Relaxed structures from a DFT study of the fcc Ir(111) / 12.1 S atoms per nm² / fcc Ir(111) junction

They can include metastable forms and reference structures, such as a clean host or a free molecule. Learned potentials proposed many of the starting structures, and made any amorphous part.

The stack (Ir89S7), relaxed in r2SCAN under constraints:
96
Lattice="8.1564 0 0 -4.0782 7.0637 0 0 0 38" pbc="T T F"
Ir 0 1.57 6.5
Ir 2.719 1.57 6.5
Ir 5.438 1.57 6.5
Ir -1.359 3.924 6.5
Ir 1.359 3.924 6.5
Ir 4.078 3.924 6.5
Ir -2.719 6.279 6.5
Ir 0 6.279 6.5
Ir 2.719 6.279 6.5
Ir 1.359 0.785 8.72
Ir 4.078 0.785 8.72
Ir 6.797 0.785 8.72
Ir 0 3.139 8.72
Ir 2.719 3.139 8.72
Ir 5.438 3.139 8.72
Ir -1.359 5.494 8.72
Ir 1.359 5.494 8.72
Ir 4.078 5.494 8.72
Ir 4.082 2.348 10.918
Ir 6.789 2.35 10.918
Ir 1.358 2.354 10.918
Ir 0 4.716 10.919
Ir 2.715 4.715 10.919
Ir 5.435 4.708 10.927
Ir -1.352 7.061 10.921
Ir 1.359 7.062 10.925
Ir 4.068 7.059 10.922
Ir -0.011 1.563 13.125
Ir 2.723 1.563 13.124
Ir -1.368 3.927 13.107
Ir 1.356 3.93 13.125
Ir 4.081 3.926 13.107
Ir -2.721 6.273 13.109
Ir 5.435 1.566 13.172
Ir 0 6.276 13.175
Ir 2.713 6.275 13.176
Ir 1.357 0.838 15.288
Ir 0.025 3.124 15.281
Ir 2.688 3.123 15.281
Ir 5.435 3.102 15.429
Ir -1.335 5.515 15.428
Ir 4.05 5.515 15.429
Ir 4.099 0.767 15.495
Ir 6.771 0.767 15.497
Ir 1.357 5.5 15.506
S -1.222 3.854 17.026
S 3.935 3.854 17.025
S -2.721 6.476 17.025
S 3.971 0.78 17.716
S 6.9 0.78 17.718
S 1.355 5.156 17.798
S 1.359 2.626 17.928
Ir -2.722 6.287 19.245
Ir 5.435 1.583 19.313
Ir -1.432 3.954 19.26
Ir 4.145 3.953 19.259
Ir 0 6.184 19.313
Ir 2.712 6.183 19.312
Ir 0.015 1.663 19.381
Ir 2.701 1.663 19.383
Ir 5.436 3.124 21.522
Ir -1.348 5.49 21.537
Ir 1.357 5.472 21.549
Ir 4.059 5.49 21.538
Ir 1.357 0.809 21.566
Ir 4.084 0.775 21.575
Ir 6.785 0.777 21.574
Ir 0.002 3.161 21.554
Ir 2.71 3.161 21.553
Ir -0.001 0.008 23.76
Ir 2.713 0.008 23.76
Ir -1.364 2.365 23.772
Ir 1.356 2.372 23.77
Ir 4.077 2.364 23.771
Ir -0.008 4.721 23.772
Ir 2.719 4.722 23.771
Ir 5.433 4.712 23.764
Ir 1.356 7.059 23.803
Ir -0.005 1.576 25.969
Ir 2.714 1.576 25.969
Ir 5.433 1.576 25.969
Ir -1.364 3.931 25.969
Ir 1.354 3.931 25.969
Ir 4.073 3.931 25.969
Ir -2.724 6.285 25.969
Ir -0.005 6.285 25.969
Ir 2.714 6.285 25.969
Ir 1.354 0.791 28.189
Ir 4.073 0.791 28.189
Ir 6.792 0.791 28.189
Ir -0.005 3.146 28.189
Ir 2.714 3.146 28.189
Ir 5.433 3.146 28.189
Ir -1.364 5.5 28.189
Ir 1.354 5.5 28.189
Ir 4.073 5.5 28.189

The stack (Ir89S7), relaxed in r2SCAN under constraints:
96
Lattice="8.1564 0 0 -4.0782 7.0637 0 0 0 38" pbc="T T F"
Ir 0 1.57 6.5
Ir 2.719 1.57 6.5
Ir 5.438 1.57 6.5
Ir -1.359 3.924 6.5
Ir 1.359 3.924 6.5
Ir 4.078 3.924 6.5
Ir -2.719 6.279 6.5
Ir 0 6.279 6.5
Ir 2.719 6.279 6.5
Ir 1.359 0.785 8.72
Ir 4.078 0.785 8.72
Ir 6.797 0.785 8.72
Ir 0 3.139 8.72
Ir 2.719 3.139 8.72
Ir 5.438 3.139 8.72
Ir -1.359 5.494 8.72
Ir 1.359 5.494 8.72
Ir 4.078 5.494 8.72
Ir 1.357 2.354 10.889
Ir 4.08 2.356 10.887
Ir 6.796 2.353 10.937
Ir -0.002 4.709 10.939
Ir 2.717 4.708 10.93
Ir 5.436 4.709 10.937
Ir -1.362 7.062 10.889
Ir 1.357 7.063 10.93
Ir 4.075 7.062 10.93
Ir -0.016 1.576 13.138
Ir 2.716 1.569 13.094
Ir 5.446 1.579 13.144
Ir 1.342 3.93 13.14
Ir 4.09 3.928 13.144
Ir -2.722 6.262 13.138
Ir -0.004 6.262 13.14
Ir 2.715 6.277 13.119
Ir -1.36 3.924 13.172
Ir 1.41 0.815 15.284
Ir 4.017 0.817 15.285
Ir 2.715 3.072 15.285
Ir 6.782 0.82 15.44
Ir 4.1 5.464 15.44
Ir -0.014 3.142 15.477
Ir 5.468 3.158 15.455
Ir -1.365 5.482 15.477
Ir 1.321 5.473 15.453
S 0.157 0.092 17.013
S 5.252 0.11 17.036
S 2.72 4.495 17.036
S 0.1 3.03 17.703
S 5.187 2.997 17.712
S -1.405 5.639 17.703
Ir 6.736 2.319 19.298
Ir -0.001 4.711 19.297
Ir 5.374 4.677 19.297
Ir 2.684 4.77 19.265
Ir 1.393 7.007 19.265
Ir 4.031 7.038 19.255
Ir 1.31 2.324 19.467
Ir -1.412 7.04 19.466
S 3.535 2.043 19.611
Ir 1.316 0.762 21.63
Ir 4.073 0.782 21.605
Ir 6.77 0.787 21.554
Ir -0.05 3.142 21.643
Ir 2.711 3.14 21.605
Ir 5.452 3.151 21.598
Ir -1.385 5.454 21.643
Ir 1.333 5.482 21.557
Ir 4.064 5.474 21.554
Ir -0.034 1.555 23.82
Ir 2.692 1.557 23.826
Ir 5.413 1.553 23.81
Ir -1.383 3.914 23.841
Ir 1.336 3.923 23.824
Ir 4.048 3.916 23.81
Ir -2.752 6.262 23.82
Ir -0.016 6.264 23.824
Ir 2.691 6.266 23.805
Ir 1.332 2.342 26.017
Ir 4.05 2.342 26.017
Ir 6.769 2.342 26.017
Ir -0.028 4.697 26.017
Ir 2.691 4.697 26.017
Ir 5.41 4.697 26.017
Ir -1.387 7.051 26.017
Ir 1.332 7.051 26.017
Ir 4.05 7.051 26.017
Ir 1.332 0.773 28.237
Ir 4.05 0.773 28.237
Ir 6.769 0.773 28.237
Ir -0.028 3.127 28.237
Ir 2.691 3.127 28.237
Ir 5.41 3.127 28.237
Ir -1.387 5.482 28.237
Ir 1.332 5.482 28.237
Ir 4.05 5.482 28.237

The stack (Ir89S7), relaxed in r2SCAN under constraints:
96
Lattice="8.1564 0 0 -4.0782 7.0637 0 0 0 38" pbc="T T F"
Ir 0 1.57 6.5
Ir 2.719 1.57 6.5
Ir 5.438 1.57 6.5
Ir -1.359 3.924 6.5
Ir 1.359 3.924 6.5
Ir 4.078 3.924 6.5
Ir -2.719 6.279 6.5
Ir 0 6.279 6.5
Ir 2.719 6.279 6.5
Ir 1.359 0.785 8.72
Ir 4.078 0.785 8.72
Ir 6.797 0.785 8.72
Ir 0 3.139 8.72
Ir 2.719 3.139 8.72
Ir 5.438 3.139 8.72
Ir -1.359 5.494 8.72
Ir 1.359 5.494 8.72
Ir 4.078 5.494 8.72
Ir 2.726 0.01 10.91
Ir 5.427 0.017 10.914
Ir 1.362 2.357 10.897
Ir 6.788 2.357 10.898
Ir 0 4.71 10.932
Ir 2.717 4.713 10.933
Ir 5.436 4.711 10.941
Ir 4.077 7.06 10.891
Ir 4.07 2.377 10.951
Ir 0.014 1.551 13.11
Ir 5.414 1.59 13.141
Ir -1.366 3.931 13.15
Ir 1.362 3.931 13.132
Ir -2.684 6.298 13.108
Ir -0.001 6.285 13.12
Ir 2.682 6.314 13.095
Ir 2.729 1.569 13.162
Ir 4.075 3.994 13.224
Ir 1.269 0.728 15.316
Ir 6.817 0.841 15.279
Ir 0.007 3.052 15.279
S 3.869 4.906 15.34
Ir -1.307 5.425 15.413
Ir 4.091 0.746 15.486
Ir 1.521 5.435 15.451
Ir 2.683 2.962 15.564
Ir 5.46 3.117 15.551
S 0.054 4.481 17.038
S -1.558 7.008 17.031
S 5.648 0.011 17.051
S 0.015 1.315 17.818
S 2.661 3.15 17.798
S 5.528 3.212 17.771
Ir 0.016 4.66 19.293
Ir -1.332 6.946 19.279
Ir 1.357 6.95 19.291
Ir 1.367 2.251 19.432
Ir 4.101 2.258 19.359
Ir 6.81 2.265 19.428
Ir 2.736 4.662 19.506
Ir 5.45 4.666 19.512
Ir 4.089 6.902 19.496
Ir 4.089 0.704 21.601
Ir -1.327 5.416 21.643
Ir 1.357 5.415 21.642
Ir 1.379 0.692 21.673
Ir 6.803 0.693 21.672
Ir 2.737 3.042 21.7
Ir 5.448 3.044 21.698
Ir 0.012 3.055 21.661
Ir 4.089 5.391 21.686
Ir 0.013 1.481 23.874
Ir 2.732 1.472 23.865
Ir 5.45 1.473 23.866
Ir -1.342 3.839 23.877
Ir 1.371 3.837 23.874
Ir 4.093 3.829 23.922
Ir -2.698 6.185 23.885
Ir 0.016 6.192 23.878
Ir 2.729 6.187 23.886
Ir 1.375 2.264 26.081
Ir 4.094 2.264 26.081
Ir 6.813 2.264 26.081
Ir 0.016 4.619 26.081
Ir 2.734 4.619 26.081
Ir 5.453 4.619 26.081
Ir -1.344 6.973 26.081
Ir 1.375 6.973 26.081
Ir 4.094 6.973 26.081
Ir 1.375 0.695 28.301
Ir 4.094 0.695 28.301
Ir 6.813 0.695 28.301
Ir 0.016 3.049 28.301
Ir 2.734 3.049 28.301
Ir 5.453 3.049 28.301
Ir -1.344 5.404 28.301
Ir 1.375 5.404 28.301
Ir 4.094 5.404 28.301

The stack (Ir88S7), relaxed in r2SCAN under constraints:
95
Lattice="8.1564 0 0 -4.0782 7.0637 0 0 0 38" pbc="T T F"
Ir 0 1.57 6.5
Ir 2.719 1.57 6.5
Ir 5.438 1.57 6.5
Ir -1.359 3.924 6.5
Ir 1.359 3.924 6.5
Ir 4.078 3.924 6.5
Ir -2.719 6.279 6.5
Ir 0 6.279 6.5
Ir 2.719 6.279 6.5
Ir 1.359 0.785 8.72
Ir 4.078 0.785 8.72
Ir 6.797 0.785 8.72
Ir 0 3.139 8.72
Ir 2.719 3.139 8.72
Ir 5.438 3.139 8.72
Ir -1.359 5.494 8.72
Ir 1.359 5.494 8.72
Ir 4.078 5.494 8.72
Ir 0.005 0.009 10.917
Ir 4.064 2.344 10.902
Ir 1.366 2.353 10.891
Ir 6.793 2.351 10.929
Ir -0.003 4.708 10.94
Ir 2.724 4.709 10.938
Ir 5.435 4.703 10.922
Ir -1.363 7.056 10.891
Ir 1.369 7.062 10.914
Ir 2.718 1.55 13.116
Ir -2.734 6.299 13.117
Ir 0.049 6.297 13.141
Ir 2.745 6.308 13.1
Ir 0.018 1.581 13.163
Ir 5.451 1.558 13.168
Ir -1.372 3.896 13.166
Ir 1.335 3.913 13.154
Ir 4.103 3.909 13.169
S -1.592 5.839 15.062
Ir 2.629 3.051 15.244
Ir 6.936 0.813 15.41
Ir 5.353 2.967 15.399
Ir -0.006 3.188 15.394
Ir 1.496 5.445 15.363
Ir 3.703 0.71 15.493
Ir 4.336 5.507 15.504
S 5.354 0.037 16.892
S 0.317 0.179 16.938
S 2.832 4.535 16.961
S 2.683 1.287 17.505
S 5.369 3.213 17.615
S 0.065 3.295 17.595
Ir 1.364 7.016 19.142
Ir 4.031 2.297 19.214
Ir 6.797 2.334 19.2
Ir 2.712 4.72 19.192
Ir 4.056 7.022 19.185
Ir 1.337 2.344 19.304
Ir -0.019 4.741 19.342
Ir 5.427 4.721 19.348
Ir -1.373 6.997 19.333
Ir 1.338 0.763 21.514
Ir 4.073 0.764 21.503
Ir 6.781 0.774 21.454
Ir -0.01 3.112 21.53
Ir 2.711 3.117 21.498
Ir 5.423 3.106 21.525
Ir -1.375 5.467 21.519
Ir 1.365 5.489 21.484
Ir 4.056 5.482 21.494
Ir -0.012 1.545 23.709
Ir 2.71 1.549 23.716
Ir 5.425 1.545 23.707
Ir -1.366 3.894 23.743
Ir 1.352 3.909 23.718
Ir 4.066 3.903 23.717
Ir -2.733 6.255 23.729
Ir -0.005 6.256 23.723
Ir 2.709 6.26 23.717
Ir 1.351 2.334 25.919
Ir 4.07 2.334 25.919
Ir 6.788 2.334 25.919
Ir -0.009 4.689 25.919
Ir 2.71 4.689 25.919
Ir 5.429 4.689 25.919
Ir -1.368 7.043 25.919
Ir 1.351 7.043 25.919
Ir 4.07 7.043 25.919
Ir 1.351 0.764 28.139
Ir 4.07 0.764 28.139
Ir 6.788 0.764 28.139
Ir -0.009 3.119 28.139
Ir 2.71 3.119 28.139
Ir 5.429 3.119 28.139
Ir -1.368 5.473 28.139
Ir 1.351 5.473 28.139
Ir 4.07 5.473 28.139

The stack (Ir87S7), relaxed in r2SCAN under constraints:
94
Lattice="8.1564 0 0 -4.0782 7.0637 0 0 0 38" pbc="T T F"
Ir 0 1.57 6.5
Ir 2.719 1.57 6.5
Ir 5.438 1.57 6.5
Ir -1.359 3.924 6.5
Ir 1.359 3.924 6.5
Ir 4.078 3.924 6.5
Ir -2.719 6.279 6.5
Ir 0 6.279 6.5
Ir 2.719 6.279 6.5
Ir 1.359 0.785 8.72
Ir 4.078 0.785 8.72
Ir 6.797 0.785 8.72
Ir 0 3.139 8.72
Ir 2.719 3.139 8.72
Ir 5.438 3.139 8.72
Ir -1.359 5.494 8.72
Ir 1.359 5.494 8.72
Ir 4.078 5.494 8.72
Ir 5.451 -0.001 10.898
Ir 1.36 2.354 10.93
Ir 4.083 2.36 10.919
Ir 6.793 2.355 10.903
Ir -0.014 4.695 10.915
Ir 2.717 4.712 10.915
Ir 5.419 4.705 10.923
Ir -1.356 7.044 10.906
Ir -4.074 7.058 10.915
Ir 2.748 1.511 13.097
Ir 0.002 1.58 13.119
Ir -1.357 3.911 13.149
Ir 0.044 6.278 13.093
Ir 5.436 1.561 13.164
Ir 1.305 3.932 13.151
Ir 4.037 3.908 13.174
Ir -2.685 6.3 13.168
Ir 2.743 6.281 13.178
S 2.353 3.355 15.081
S -1.779 5.054 15.147
Ir 4.127 0.697 15.338
Ir 6.799 0.834 15.319
Ir 1.417 1.103 15.403
Ir 5.361 3.038 15.409
Ir 1.425 5.502 15.426
Ir 4.161 5.69 15.433
S -0.083 1.86 16.904
S 2.84 0.65 17.201
S 0.611 4.973 17.453
S 5.52 3.057 17.627
S 4.092 5.712 17.637
Ir -2.487 6.445 19.113
Ir 0.149 1.672 19.176
Ir -1.185 4.039 19.182
Ir 4.171 4.017 19.187
Ir 2.865 1.687 19.263
Ir 1.51 4.016 19.31
Ir 0.196 6.376 19.277
Ir 5.602 1.632 19.351
Ir 2.855 6.447 19.354
Ir 0.165 0.122 21.497
Ir 2.863 0.108 21.476
Ir 5.564 0.1 21.517
Ir -1.204 2.477 21.5
Ir 1.5 2.456 21.473
Ir 4.215 2.472 21.496
Ir -2.564 4.829 21.469
Ir 0.137 4.811 21.506
Ir 2.868 4.81 21.504
Ir 1.51 0.889 23.718
Ir 4.229 0.902 23.746
Ir 6.952 0.9 23.694
Ir 0.151 3.258 23.705
Ir 2.874 3.253 23.7
Ir 5.589 3.255 23.708
Ir -1.211 5.611 23.686
Ir 1.513 5.606 23.749
Ir 4.233 5.607 23.698
Ir 0.154 1.684 25.911
Ir 2.873 1.684 25.911
Ir 5.591 1.684 25.911
Ir -1.206 4.039 25.911
Ir 1.513 4.039 25.911
Ir 4.232 4.039 25.911
Ir -2.565 6.393 25.911
Ir 0.154 6.393 25.911
Ir 2.873 6.393 25.911
Ir 0.154 0.115 28.131
Ir 2.873 0.115 28.131
Ir 5.591 0.115 28.131
Ir -1.206 2.469 28.131
Ir 1.513 2.469 28.131
Ir 4.232 2.469 28.131
Ir -2.565 4.824 28.131
Ir 0.154 4.824 28.131
Ir 2.873 4.824 28.131

One of the parted halves (Ir45S3), relaxed in r2SCAN with the first 18 atoms held:
48
Lattice="8.1564 0 0 -4.0782 7.0637 0 0 0 38" pbc="T T F"
Ir 0 1.57 6.5
Ir 2.719 1.57 6.5
Ir 5.438 1.57 6.5
Ir -1.359 3.924 6.5
Ir 1.359 3.924 6.5
Ir 4.078 3.924 6.5
Ir -2.719 6.279 6.5
Ir 0 6.279 6.5
Ir 2.719 6.279 6.5
Ir 1.359 0.785 8.72
Ir 4.078 0.785 8.72
Ir 6.797 0.785 8.72
Ir 0 3.139 8.72
Ir 2.719 3.139 8.72
Ir 5.438 3.139 8.72
Ir -1.359 5.494 8.72
Ir 1.359 5.494 8.72
Ir 4.078 5.494 8.72
Ir 1.356 2.35 10.92
Ir 4.072 2.35 10.921
Ir 6.793 2.353 10.919
Ir -0.006 4.704 10.921
Ir 2.715 4.707 10.92
Ir 5.435 4.706 10.919
Ir -1.363 7.063 10.919
Ir 1.356 7.059 10.92
Ir 4.071 7.059 10.921
Ir 2.713 1.565 13.093
Ir -1.365 3.919 13.093
Ir 2.713 6.274 13.093
Ir -0.004 1.563 13.165
Ir 5.432 1.567 13.166
Ir 1.354 3.922 13.165
Ir 4.075 3.918 13.166
Ir -2.724 6.276 13.165
Ir -0.005 6.272 13.166
Ir 1.356 0.781 15.356
Ir 4.065 0.783 15.355
Ir 6.791 0.772 15.356
Ir -0.013 3.138 15.353
Ir 2.712 3.126 15.354
Ir 5.434 3.135 15.357
Ir -1.366 5.48 15.354
Ir 1.356 5.49 15.356
Ir 4.065 5.492 15.355
S 2.708 1.562 17.045
S -1.367 3.917 17.045
S 2.711 6.271 17.046

One of the parted halves (Ir45S4), relaxed in r2SCAN with the first 18 atoms held:
49
Lattice="8.1564 0 0 -4.0782 7.0637 0 0 0 38" pbc="T T F"
Ir 1.354 2.352 25.988
Ir 4.073 2.352 25.988
Ir 6.792 2.352 25.988
Ir -0.005 4.706 25.988
Ir 2.714 4.706 25.988
Ir 5.433 4.706 25.988
Ir -1.364 7.061 25.988
Ir 1.354 7.061 25.988
Ir 4.073 7.061 25.988
Ir -0.005 1.567 28.208
Ir 2.714 1.567 28.208
Ir 5.433 1.567 28.208
Ir -1.364 3.921 28.208
Ir 1.354 3.921 28.208
Ir 4.073 3.921 28.208
Ir -2.724 6.276 28.208
Ir -0.005 6.276 28.208
Ir 2.714 6.276 28.208
S 6.798 1.017 17.623
S 2.668 1.765 17.633
S -0.009 5.997 17.615
S 4.121 5.282 17.655
Ir -4.054 7.052 19.176
Ir -1.378 7.056 19.159
Ir 1.343 7.056 19.173
Ir -1.375 2.397 19.383
Ir 1.356 2.378 19.373
Ir 4.06 2.352 19.371
Ir -0.003 4.648 19.401
Ir 5.431 4.644 19.391
Ir 2.724 4.682 19.387
Ir -2.702 6.298 21.528
Ir 0.003 1.563 21.563
Ir 2.715 1.561 21.595
Ir 5.437 1.561 21.556
Ir -1.348 3.933 21.589
Ir 1.353 3.92 21.575
Ir 4.083 3.921 21.597
Ir -0.002 6.285 21.565
Ir 2.714 6.284 21.564
Ir 1.349 0.777 23.764
Ir 4.08 0.78 23.766
Ir 6.797 0.777 23.786
Ir -0.005 3.131 23.826
Ir 2.719 3.14 23.792
Ir 5.433 3.136 23.787
Ir -1.363 5.496 23.818
Ir 1.358 5.497 23.775
Ir 4.079 5.499 23.781

One of the parted halves (Ir45S4), relaxed in r2SCAN with the first 18 atoms held:
49
Lattice="8.1564 0 0 -4.0782 7.0637 0 0 0 38" pbc="T T F"
Ir 0 1.57 6.5
Ir 2.719 1.57 6.5
Ir 5.438 1.57 6.5
Ir -1.359 3.924 6.5
Ir 1.359 3.924 6.5
Ir 4.078 3.924 6.5
Ir -2.719 6.279 6.5
Ir 0 6.279 6.5
Ir 2.719 6.279 6.5
Ir 1.359 0.785 8.72
Ir 4.078 0.785 8.72
Ir 6.797 0.785 8.72
Ir 0 3.139 8.72
Ir 2.719 3.139 8.72
Ir 5.438 3.139 8.72
Ir -1.359 5.494 8.72
Ir 1.359 5.494 8.72
Ir 4.078 5.494 8.72
Ir 2.713 0.003 10.89
Ir -1.357 2.353 10.917
Ir 1.363 2.357 10.925
Ir 4.065 2.36 10.944
Ir 0.003 4.706 10.917
Ir 2.715 4.701 10.925
Ir 5.429 4.71 10.89
Ir -4.073 7.058 10.945
Ir 1.36 7.062 10.917
Ir 0.007 1.558 13.149
Ir 5.437 1.569 13.082
Ir -1.374 3.922 13.14
Ir 1.351 3.927 13.113
Ir -2.716 6.275 13.125
Ir -0.01 6.289 13.14
Ir 2.73 6.273 13.148
Ir 2.712 1.575 13.181
Ir 4.067 3.924 13.178
Ir 4.131 0.787 15.34
Ir 6.777 0.795 15.328
Ir 5.461 3.091 15.341
Ir -0.024 3.152 15.337
Ir -1.285 5.449 15.303
Ir 1.333 5.504 15.337
Ir 1.367 0.738 15.471
Ir 4.121 5.506 15.471
Ir 2.727 3.133 15.556
S 5.458 1.555 17.07
S 1.165 2.332 17.075
S 2.639 4.886 17.075
S -2.477 6.137 17.072

One of the parted halves (Ir45S3), relaxed in r2SCAN with the first 18 atoms held:
48
Lattice="8.1564 0 0 -4.0782 7.0637 0 0 0 38" pbc="T T F"
Ir 1.354 2.352 25.988
Ir 4.073 2.352 25.988
Ir 6.792 2.352 25.988
Ir -0.005 4.706 25.988
Ir 2.714 4.706 25.988
Ir 5.433 4.706 25.988
Ir -1.364 7.061 25.988
Ir 1.354 7.061 25.988
Ir 4.073 7.061 25.988
Ir -0.005 1.567 28.208
Ir 2.714 1.567 28.208
Ir 5.433 1.567 28.208
Ir -1.364 3.921 28.208
Ir 1.354 3.921 28.208
Ir 4.073 3.921 28.208
Ir -2.724 6.276 28.208
Ir -0.005 6.276 28.208
Ir 2.714 6.276 28.208
S 2.723 1.567 17.663
S -1.357 3.923 17.663
S 2.721 6.276 17.663
Ir 2.72 0.006 19.356
Ir 1.367 2.348 19.355
Ir 4.075 2.35 19.353
Ir -1.359 2.36 19.355
Ir -2.711 4.702 19.355
Ir -0.003 4.704 19.355
Ir 2.72 4.715 19.356
Ir 1.367 7.057 19.355
Ir 4.075 7.059 19.355
Ir 0.001 1.565 21.543
Ir 5.436 1.569 21.543
Ir 1.358 3.923 21.544
Ir 4.079 3.919 21.543
Ir -2.72 6.277 21.544
Ir 0.001 6.274 21.543
Ir 2.719 1.567 21.616
Ir -1.358 3.922 21.616
Ir 2.72 6.276 21.616
Ir 1.361 0.784 23.788
Ir 4.076 0.784 23.789
Ir 6.796 0.78 23.789
Ir -0.002 3.137 23.789
Ir 2.718 3.135 23.789
Ir 5.44 3.138 23.788
Ir -1.36 5.49 23.789
Ir 1.361 5.493 23.788
Ir 4.076 5.492 23.789

One of the parted halves (Ir45S4), relaxed in r2SCAN with the first 18 atoms held:
49
Lattice="8.1564 0 0 -4.0782 7.0637 0 0 0 38" pbc="T T F"
Ir 0 1.57 6.5
Ir 2.719 1.57 6.5
Ir 5.438 1.57 6.5
Ir -1.359 3.924 6.5
Ir 1.359 3.924 6.5
Ir 4.078 3.924 6.5
Ir -2.719 6.279 6.5
Ir 0 6.279 6.5
Ir 2.719 6.279 6.5
Ir 1.359 0.785 8.72
Ir 4.078 0.785 8.72
Ir 6.797 0.785 8.72
Ir 0 3.139 8.72
Ir 2.719 3.139 8.72
Ir 5.438 3.139 8.72
Ir -1.359 5.494 8.72
Ir 1.359 5.494 8.72
Ir 4.078 5.494 8.72
Ir 0.005 0.001 10.933
Ir 1.357 2.35 10.941
Ir -1.357 2.356 10.889
Ir 4.077 2.353 10.922
Ir -2.711 4.71 10.927
Ir -0.01 4.711 10.944
Ir 2.723 4.706 10.916
Ir -1.365 7.057 10.921
Ir 1.351 7.062 10.882
Ir 0.005 1.574 13.144
Ir 5.452 1.565 13.117
Ir 1.352 3.923 13.113
Ir 4.078 3.917 13.11
Ir -2.716 6.285 13.143
Ir -0.004 6.272 13.144
Ir 2.71 6.282 13.132
Ir 2.71 1.566 13.153
Ir -1.334 3.92 13.181
Ir 4.11 0.82 15.326
Ir 6.745 0.757 15.307
Ir 5.382 3.113 15.317
Ir 2.709 3.156 15.337
Ir 1.379 5.51 15.336
Ir 4.06 5.476 15.319
Ir 1.345 0.798 15.534
Ir -1.358 5.47 15.532
Ir -0.013 3.153 15.551
S 2.922 0.119 17.085
S -0.247 1.436 17.093
S 1.506 4.067 17.076
S 5.276 4.568 17.053

One of the parted halves (Ir45S3), relaxed in r2SCAN with the first 18 atoms held:
48
Lattice="8.1564 0 0 -4.0782 7.0637 0 0 0 38" pbc="T T F"
Ir 1.354 2.352 25.988
Ir 4.073 2.352 25.988
Ir 6.792 2.352 25.988
Ir -0.005 4.706 25.988
Ir 2.714 4.706 25.988
Ir 5.433 4.706 25.988
Ir -1.364 7.061 25.988
Ir 1.354 7.061 25.988
Ir 4.073 7.061 25.988
Ir -0.005 1.567 28.208
Ir 2.714 1.567 28.208
Ir 5.433 1.567 28.208
Ir -1.364 3.921 28.208
Ir 1.354 3.921 28.208
Ir 4.073 3.921 28.208
Ir -2.724 6.276 28.208
Ir -0.005 6.276 28.208
Ir 2.714 6.276 28.208
S 2.723 1.567 17.663
S -1.358 3.923 17.663
S 2.72 6.276 17.663
Ir 2.719 0.006 19.355
Ir 1.367 2.348 19.355
Ir 4.075 2.35 19.354
Ir -1.359 2.36 19.355
Ir -2.711 4.702 19.355
Ir -0.003 4.704 19.354
Ir 2.719 4.715 19.355
Ir 1.367 7.057 19.355
Ir 4.075 7.059 19.354
Ir 0 1.565 21.543
Ir 5.436 1.569 21.543
Ir 1.358 3.923 21.543
Ir 4.078 3.92 21.543
Ir -2.72 6.278 21.544
Ir 0 6.275 21.543
Ir 2.719 1.568 21.616
Ir -1.359 3.922 21.616
Ir 2.719 6.277 21.616
Ir 1.361 0.784 23.788
Ir 4.076 0.784 23.789
Ir 6.796 0.781 23.789
Ir -0.002 3.138 23.789
Ir 2.718 3.135 23.789
Ir 5.44 3.139 23.788
Ir -1.36 5.49 23.789
Ir 1.361 5.493 23.788
Ir 4.076 5.492 23.789

One of the parted halves (Ir45S3), relaxed in r2SCAN with the first 18 atoms held:
48
Lattice="8.1564 0 0 -4.0782 7.0637 0 0 0 38" pbc="T T F"
Ir 0 1.57 6.5
Ir 2.719 1.57 6.5
Ir 5.438 1.57 6.5
Ir -1.359 3.924 6.5
Ir 1.359 3.924 6.5
Ir 4.078 3.924 6.5
Ir -2.719 6.279 6.5
Ir 0 6.279 6.5
Ir 2.719 6.279 6.5
Ir 1.359 0.785 8.72
Ir 4.078 0.785 8.72
Ir 6.797 0.785 8.72
Ir 0 3.139 8.72
Ir 2.719 3.139 8.72
Ir 5.438 3.139 8.72
Ir -1.359 5.494 8.72
Ir 1.359 5.494 8.72
Ir 4.078 5.494 8.72
Ir 8.154 0.001 10.92
Ir 1.355 2.352 10.921
Ir 4.077 2.355 10.92
Ir 6.796 2.353 10.919
Ir -0.002 4.71 10.92
Ir 2.719 4.708 10.919
Ir 5.433 4.707 10.92
Ir -1.36 7.063 10.92
Ir 1.355 7.061 10.92
Ir -0.002 1.569 13.093
Ir 4.076 3.923 13.093
Ir -0.002 6.278 13.093
Ir 2.717 1.571 13.165
Ir 5.437 1.568 13.166
Ir -1.362 3.926 13.165
Ir 1.36 3.923 13.165
Ir -2.719 6.277 13.165
Ir 2.717 6.281 13.165
Ir 1.351 0.788 15.355
Ir 4.076 0.776 15.355
Ir 6.799 0.786 15.356
Ir -0.002 3.13 15.354
Ir 2.721 3.141 15.356
Ir 5.429 3.143 15.355
Ir -1.357 5.495 15.355
Ir 1.351 5.498 15.354
Ir 4.077 5.485 15.354
S -0.003 1.568 17.045
S 4.075 3.924 17.046
S -0.004 6.276 17.046

One of the parted halves (Ir45S4), relaxed in r2SCAN with the first 18 atoms held:
49
Lattice="8.1564 0 0 -4.0782 7.0637 0 0 0 38" pbc="T T F"
Ir 1.354 2.352 25.988
Ir 4.073 2.352 25.988
Ir 6.792 2.352 25.988
Ir -0.005 4.706 25.988
Ir 2.714 4.706 25.988
Ir 5.433 4.706 25.988
Ir -1.364 7.061 25.988
Ir 1.354 7.061 25.988
Ir 4.073 7.061 25.988
Ir -0.005 1.567 28.208
Ir 2.714 1.567 28.208
Ir 5.433 1.567 28.208
Ir -1.364 3.921 28.208
Ir 1.354 3.921 28.208
Ir 4.073 3.921 28.208
Ir -2.724 6.276 28.208
Ir -0.005 6.276 28.208
Ir 2.714 6.276 28.208
S 0.17 1.482 17.629
S 5.225 3.007 17.638
S 1.587 5.546 17.631
S -1.45 5.711 17.643
Ir 0.026 4.707 19.144
Ir 6.809 2.314 19.176
Ir 5.364 4.721 19.213
Ir 0.006 0.001 19.377
Ir 2.749 0.045 19.399
Ir 1.378 2.338 19.37
Ir 4.031 2.307 19.4
Ir 2.734 4.715 19.392
Ir 1.381 7.043 19.375
Ir -1.353 3.918 21.525
Ir 1.349 3.921 21.545
Ir -0.007 1.572 21.589
Ir 2.698 1.578 21.588
Ir 5.445 1.578 21.56
Ir 4.088 3.917 21.574
Ir -2.721 6.264 21.566
Ir -0.002 6.286 21.588
Ir 2.728 6.278 21.584
Ir 1.353 0.781 23.825
Ir 4.075 0.784 23.781
Ir 6.792 0.786 23.772
Ir -0.008 3.146 23.755
Ir 2.714 3.145 23.821
Ir 5.439 3.141 23.819
Ir -1.361 5.487 23.772
Ir 1.348 5.492 23.791
Ir 4.081 5.484 23.767
